Relaxed structures: Ba2LaCu5S6

One point defect at a time was put into Ba2LaCu5S6: S vacancy (3-fold site); Cu vacancy (next to 1 Cu and 4 S); Xe interstitial. The perfect cell has 42 atoms. Its lattice was held, and the atoms relaxed.

Ba2LaCu5S6 (C2/m), relaxed in PBEsol:
{"group": "C2/m", "cell": {"a": 13.551, "b": 4.036, "c": 10.178, "beta": 91.28}, "sites": [["Ba", "4i", 0.236, 0.5, 0.236], ["Cu", "2d", 0, 0.5, 0.5], ["Cu", "4i", 0.0354, 0.5, 0.7493], ["Cu", "4i", 0.1148, 0, 0.4757], ["La", "2a", 0, 0, 0], ["S", "4i", 0.0585, 0, 0.2659], ["S", "4i", 0.1386, 0.5, 0.9334], ["S", "4i", 0.1533, 0.5, 0.5718]]}

A neutral S vacancy (3-fold site) in Ba2LaCu5S6 (C2/m), 42-atom cell, relaxed in PBEsol:
41
Lattice="6.7752 -6.0544 0.0438 -6.7752 -6.0544 -0.0438 0.2928 0 -10.1735" pbc="T T T"
La -6.466 -6.054 -10.19
La 0.301 -8.056 -10.135
La 0.301 -4.052 -10.135
S -1.604 -10.084 -9.449
S -1.629 -6.054 -9.434
S -1.604 -2.025 -9.449
Ba -3.374 -8.059 -7.659
Ba 3.47 -6.054 -7.689
Ba -3.374 -4.05 -7.659
Cu -0.32 -9.903 -7.599
Cu -0.26 -6.054 -7.576
Cu -0.32 -2.206 -7.599
S 1.038 -8.032 -7.413
S 1.038 -4.077 -7.413
Cu -6.21 -6.054 -6.961
S -1.849 -10.079 -5.756
S -1.874 -6.054 -5.759
S -1.849 -2.029 -5.756
Cu 1.723 -8.047 -5.259
Cu 1.723 -4.062 -5.259
Cu 0.31 -10.256 -5.233
Cu 0.31 -1.853 -5.233
Cu 0.177 -6.054 -5.028
Cu -1.329 -8.097 -4.803
Cu 5.432 -6.054 -4.799
Cu -1.329 -4.012 -4.803
S 2.238 -10.01 -4.299
S 2.235 -6.054 -4.281
S 2.238 -2.098 -4.299
S -0.692 -8.069 -2.656
S -0.692 -4.04 -2.656
Cu 0.613 -10.086 -2.557
S 6.122 -6.054 -2.639
Cu 0.613 -2.023 -2.557
Ba -3.151 -6.054 -2.47
Cu 0.578 -6.054 -2.492
Ba 3.666 -8.073 -2.335
Ba 3.666 -4.036 -2.335
S 1.896 -10.103 -0.602
S 1.923 -6.054 -0.608
S 1.896 -2.006 -0.602

A neutral Xe interstitial in Ba2LaCu5S6 (C2/m), 42-atom cell, relaxed in PBEsol:
43
Lattice="6.7752 -6.0544 0.0438 -6.7752 -6.0544 -0.0438 0.2928 0 -10.1735" pbc="T T T"
La 0.31 -8.182 -10.16
S -1.763 -6.167 -10.161
S -1.593 -10.203 -9.574
S -1.579 -2.105 -9.61
Ba -3.072 -7.964 -8.01
Ba -3.054 -4.304 -7.996
Ba 3.425 -6.206 -7.903
Cu -0.219 -1.946 -7.803
Cu -0.232 -10.286 -7.716
S 1.45 -8.719 -7.591
Xe -0.092 -6.166 -7.586
S -5.705 -6.134 -7.576
S 1.475 -3.614 -7.591
S -1.92 -10.03 -5.963
S -1.784 -2.036 -5.884
Cu 0.181 -3.209 -5.738
Cu -4.726 -6.14 -5.55
S -2.343 -6.204 -5.492
Cu 2.404 -4.213 -5.487
Cu 1.658 -8.218 -5.425
Cu 0.085 -10.476 -5.134
Cu -1.292 -8.124 -4.863
Cu 4.574 -5.959 -4.81
Cu -2.036 -4.03 -4.84
Cu -0.126 -5.645 -4.693
S 2.12 -6.234 -4.46
Cu -0.055 -1.065 -4.549
S 1.937 -2.201 -4.389
S 2.134 -10.137 -4.328
S -0.773 -4.233 -2.815
S -0.699 -8.162 -2.718
S 5.905 -6.015 -2.743
Cu 0.492 -10.145 -2.574
Ba -3.335 -6.216 -2.577
Cu 0.588 -6.252 -2.469
Cu 0.576 -2.439 -2.543
Ba 3.601 -8.171 -2.36
Ba 3.608 -4.036 -2.318
S 1.874 -10.176 -0.734
S 1.925 -6.136 -0.664
S 1.819 -2.142 -0.703
La 0.026 -0.075 -0.07
La -0.026 -4.169 -0.009
